Relaxed structures: R-3m PtCoO2(01-12) on F-43m InSb(110)

7 cells of PtCoO2(01-12) on 4 of InSb(110), with [4-1-3-1] along [1-1-2]; the film is strained by +4.2% and −4.7% in the plane and +0.7% along its normal. The learned potential PET-MAD placed the film on the substrate, for up to three pairs of terminations. DFT then relaxed up to 6 Å on each side of the interface, with the rest of the substrate held and the rest of the film rigid, and the same atoms of each slab alone.

The interface (35 Co, 40 In, 70 O, 35 Pt and 40 Sb atoms), relaxed in r2SCAN+rVV10:
220
Lattice="4.6157 6.5275 0 -13.847 6.5275 0 0 0 48" pbc="T T F"
Sb -9.231 5.098 7.405
Sb -4.616 5.098 7.405
Sb 0 5.098 7.405
Sb -9.231 11.625 7.405
In -6.927 3.734 8.222
In -2.311 3.734 8.222
In 2.305 3.734 8.222
In -6.927 10.262 8.222
In -9.225 6.472 9.906
In -4.609 6.472 9.906
In 0.006 6.472 9.906
In -9.225 13 9.906
Sb -2.302 1.583 10
Sb -11.533 8.11 10
Sb -6.917 8.11 10
Sb -2.302 8.11 10
In -6.923 3.264 12.274
In -2.308 3.264 12.274
In 2.308 3.264 12.274
Sb -9.231 4.896 12.274
Sb -4.616 4.896 12.274
Sb 0 4.896 12.274
In -6.924 9.791 12.274
Sb -9.231 11.423 12.274
In 0 0 14.582
Sb -2.308 1.632 14.582
In -9.231 6.527 14.582
In -4.616 6.527 14.582
In 0 6.527 14.582
Sb -11.539 8.159 14.582
Sb -6.924 8.159 14.582
Sb -2.308 8.159 14.582
In -6.923 3.264 16.89
In -2.308 3.264 16.89
In 2.308 3.264 16.89
Sb -9.231 4.896 16.89
Sb -4.616 4.896 16.89
Sb 0 4.896 16.89
In -6.924 9.791 16.89
Sb -9.231 11.423 16.89
In 0 0 19.198
Sb -2.308 1.632 19.198
In -9.231 6.527 19.198
In -4.616 6.527 19.198
In 0 6.527 19.198
Sb -11.539 8.159 19.198
Sb -6.924 8.159 19.198
Sb -2.308 8.159 19.198
In -6.923 3.264 21.506
In -2.308 3.264 21.506
In 2.308 3.264 21.506
Sb -9.231 4.896 21.506
Sb -4.616 4.896 21.506
Sb 0 4.896 21.506
In -6.924 9.791 21.506
Sb -9.231 11.423 21.506
In 0 0 23.814
Sb -2.308 1.632 23.814
In -9.231 6.527 23.814
In -4.616 6.527 23.814
In 0 6.527 23.814
Sb -11.539 8.159 23.814
Sb -6.924 8.159 23.814
Sb -2.308 8.159 23.814
Sb -9.204 11.134 25.887
In -2.462 3.431 26.045
In 2.201 3.251 26.108
Sb -9.1 4.938 26.126
Sb -0.061 4.939 26.135
In -6.731 9.803 26.085
In -6.816 3.253 26.166
Sb -4.632 5.199 26.321
In -3.775 7.803 27.83
In -9.149 7.128 27.92
Sb -2.147 1.297 28.002
In -9.077 12.62 28.172
Sb -11.839 8.179 28.407
In -0.047 6.376 28.565
Sb -6.687 8.495 28.628
Sb -5.232 2.883 28.737
O -1.847 1.937 29.978
O -2.539 4.719 30.045
O -3.201 7.482 30.003
O 3.421 5.615 30.088
O -9.1 6.568 30.063
O -9.741 9.448 30.12
O -3.858 10.34 30.055
Co -3.297 3.118 30.563
Co 2.026 6.794 30.605
Co -10.497 7.807 30.621
Co -4.581 8.702 30.597
Pt 0.07 2.178 30.667
Co 2.731 4.012 30.683
Pt -6.609 4.072 30.691
Pt -0.657 4.9 30.694
Co -9.796 4.953 30.671
Co -3.86 5.864 30.663
Pt -7.202 6.792 30.716
Pt -1.302 7.711 30.671
Pt -7.884 9.695 30.729
Pt -8.538 12.417 30.758
O -4.659 4.268 31.233
O 1.275 5.173 31.207
O -11.235 6.147 31.201
O -5.295 7.042 31.21
O 0.625 7.974 31.201
O -5.952 9.875 31.237
O -11.894 8.93 31.263
O -2.72 3.208 32.467
O -9.321 5.086 32.475
O -3.389 6.008 32.475
O 2.548 6.942 32.476
O -9.967 7.873 32.492
O -4.035 8.804 32.465
O -10.641 10.677 32.492
Pt -0.851 3.442 33.043
Co -4.128 4.37 33.022
Pt -7.435 5.308 33.021
Co 1.794 5.314 33.016
Pt -1.508 6.243 33.027
Co -10.727 6.252 33.014
Co -4.79 7.178 33.011
Co 1.144 8.109 33.007
Co -11.382 9.04 33.041
Pt -2.162 9.033 33.039
Co -5.44 9.972 33.026
Pt -8.752 10.89 33.042
Pt -0.194 0.653 33.057
Pt -8.092 8.104 33.061
O -4.88 2.744 33.569
O 1.05 3.679 33.574
O -5.543 5.541 33.568
O 0.386 6.477 33.567
O -12.137 7.411 33.577
O -6.191 8.342 33.571
O -6.857 11.135 33.571
O -2.962 1.7 34.832
O -3.62 4.497 34.839
O 2.312 5.431 34.836
O -10.215 6.362 34.837
O -4.28 7.295 34.836
O -10.873 9.161 34.849
O -4.938 10.092 34.843
Pt -1.072 1.932 35.381
Co -4.37 2.865 35.381
Pt -7.666 3.797 35.381
Co 1.564 3.797 35.381
Pt -1.731 4.729 35.381
Co -5.029 5.662 35.381
Pt -8.325 6.594 35.381
Co 0.905 6.595 35.381
Co -11.623 7.527 35.381
Pt -2.391 7.527 35.381
Co -5.689 8.46 35.381
Pt -8.984 9.392 35.381
Co -6.348 11.257 35.381
Pt -9.644 12.19 35.381
O 0.818 2.164 35.92
O -5.775 4.029 35.92
O 0.159 4.961 35.92
O -12.369 5.894 35.92
O -6.435 6.826 35.92
O -0.5 7.759 35.92
O -7.094 9.624 35.92
O -3.856 2.982 37.183
O 2.079 3.914 37.183
O -4.515 5.779 37.183
O 1.419 6.712 37.183
O -11.109 7.644 37.183
O -5.175 8.577 37.183
O -5.834 11.374 37.183
Co 1.34 2.282 37.74
Pt -1.959 3.212 37.696
Co -5.254 4.147 37.74
Pt -8.553 5.077 37.696
Co 0.68 5.079 37.74
Co -11.848 6.012 37.74
Pt -2.619 6.009 37.696
Co -5.914 6.944 37.74
Pt 3.316 6.941 37.696
Pt -9.212 7.874 37.696
Co 0.021 7.877 37.74
Pt -3.278 8.806 37.696
Co -6.573 9.742 37.74
Pt -9.872 10.671 37.696
O -0.066 3.443 38.263
O -6.66 5.308 38.263
O -0.725 6.241 38.263
O -13.254 7.173 38.263
O -7.319 8.106 38.263
O -1.385 9.038 38.263
O -7.978 10.903 38.263
O -4.753 4.257 39.567
O 1.181 5.19 39.567
O -11.347 6.122 39.567
O -5.412 7.055 39.567
O 0.522 7.987 39.567
O -12.006 8.92 39.567
O -6.072 9.852 39.567
Pt -2.164 1.684 40.007
Pt -2.823 4.481 40.007
Pt 3.111 5.414 40.007
Pt -9.417 6.346 40.007
Pt -3.483 7.279 40.007
Pt -10.076 9.144 40.007
Pt -4.142 10.076 40.007
Co 0.357 3.546 40.061
Co -6.236 5.411 40.061
Co -0.302 6.344 40.061
Co -12.83 7.276 40.061
Co -6.896 8.209 40.061
Co -0.961 9.141 40.061
Co -7.555 11.006 40.061
O -0.324 1.924 40.601
O -6.917 3.789 40.601
O -0.983 4.721 40.601
O -7.577 6.586 40.601
O -1.642 7.519 40.601
O -8.236 9.384 40.601
O -8.896 12.181 40.601

The strained slab of R-3m PtCoO2(01-12) alone (35 Co, 70 O and 35 Pt atoms), relaxed in r2SCAN+rVV10:
140
Lattice="4.6157 6.5275 0 -13.847 6.5275 0 0 0 24" pbc="T T F"
O -1.761 1.944 6.772
O -2.42 4.741 6.772
O 3.514 5.674 6.772
O -9.014 6.606 6.772
O -3.08 7.539 6.772
O -9.673 9.404 6.772
O -3.739 10.336 6.772
Co -3.101 3.118 7.31
Co 2.834 4.051 7.31
Co -9.694 4.983 7.31
Co -3.76 5.916 7.31
Co 2.174 6.848 7.31
Co -10.354 7.781 7.31
Co -4.419 8.713 7.31
Pt 0.079 2.194 7.38
Pt -6.515 4.059 7.38
Pt -0.581 4.992 7.38
Pt -7.175 6.856 7.38
Pt -1.24 7.789 7.38
Pt -7.834 9.654 7.38
Pt -8.493 12.452 7.38
O -4.578 4.276 7.821
O 1.357 5.208 7.821
O -11.172 6.141 7.821
O -5.237 7.073 7.821
O 0.697 8.005 7.821
O -11.831 8.938 7.821
O -5.897 9.871 7.821
O -2.681 3.224 9.12
O -9.274 5.088 9.12
O -3.34 6.021 9.12
O 2.594 6.954 9.12
O -9.934 7.886 9.12
O -3.999 8.819 9.121
O -10.593 10.683 9.12
Co -4.09 4.388 9.636
Co 1.844 5.321 9.636
Co -10.684 6.253 9.636
Co -4.75 7.186 9.636
Co 1.185 8.118 9.636
Co -11.343 9.051 9.636
Co -5.409 9.983 9.636
Pt -0.139 0.662 9.679
Pt -0.798 3.46 9.679
Pt -7.392 5.325 9.679
Pt -1.457 6.257 9.679
Pt -8.051 8.122 9.679
Pt -2.117 9.055 9.679
Pt -8.71 10.92 9.679
O -4.839 2.758 10.194
O 1.096 3.691 10.194
O -5.498 5.556 10.194
O 0.436 6.488 10.194
O -12.092 7.421 10.194
O -6.158 8.353 10.194
O -6.817 11.151 10.194
O -2.916 1.71 11.462
O -3.575 4.508 11.462
O 2.359 5.441 11.462
O -10.169 6.373 11.462
O -4.235 7.305 11.462
O -10.829 9.17 11.462
O -4.894 10.103 11.462
Pt -1.024 1.943 12.001
Co -4.322 2.876 12.001
Pt -7.618 3.808 12.001
Co 1.612 3.808 12.001
Pt -1.683 4.74 12.001
Co -4.982 5.673 12.001
Pt -8.277 6.606 12.001
Co 0.953 6.606 12.001
Co -11.575 7.538 12.001
Pt -2.343 7.538 12.001
Co -5.641 8.471 12.001
Pt -8.937 9.403 12.001
Co -6.301 11.268 12.001
Pt -9.596 12.201 12.001
O 0.866 2.175 12.54
O -5.728 4.04 12.54
O 0.207 4.972 12.54
O -12.321 5.905 12.54
O -6.387 6.837 12.54
O -0.453 7.77 12.54
O -7.046 9.635 12.54
O -3.808 2.993 13.803
O 2.126 3.925 13.803
O -4.468 5.79 13.803
O 1.467 6.723 13.803
O -11.061 7.655 13.803
O -5.127 8.588 13.803
O -5.786 11.385 13.803
Pt -1.911 3.223 14.316
Pt -8.505 5.088 14.316
Pt -2.571 6.02 14.316
Pt 3.364 6.953 14.316
Pt -9.165 7.885 14.316
Pt -3.23 8.818 14.316
Pt -9.824 10.683 14.316
Co 1.388 2.293 14.36
Co -5.206 4.158 14.36
Co 0.728 5.09 14.36
Co -11.8 6.023 14.36
Co -5.866 6.955 14.36
Co 0.069 7.888 14.36
Co -6.525 9.753 14.36
O -0.018 3.454 14.883
O -6.612 5.319 14.883
O -0.678 6.252 14.883
O -13.206 7.184 14.883
O -7.271 8.117 14.883
O -1.337 9.049 14.883
O -7.931 10.914 14.883
O -4.705 4.268 16.188
O 1.229 5.201 16.188
O -11.299 6.133 16.188
O -5.365 7.066 16.188
O 0.57 7.998 16.188
O -11.958 8.931 16.188
O -6.024 9.863 16.188
Pt -2.116 1.695 16.627
Pt -2.776 4.492 16.627
Pt 3.159 5.425 16.627
Pt -9.369 6.357 16.627
Pt -3.435 7.29 16.627
Pt -10.029 9.155 16.627
Pt -4.094 10.087 16.627
Co -5.529 2.625 16.681
Co 0.405 3.557 16.681
Co -6.189 5.422 16.681
Co -0.254 6.355 16.681
Co -12.782 7.287 16.681
Co -6.848 8.22 16.681
Co -7.507 11.017 16.681
O -0.276 1.935 17.221
O -6.87 3.8 17.221
O -0.935 4.732 17.221
O -7.529 6.598 17.221
O -1.595 7.53 17.221
O -8.188 9.395 17.221
O -8.848 12.193 17.221
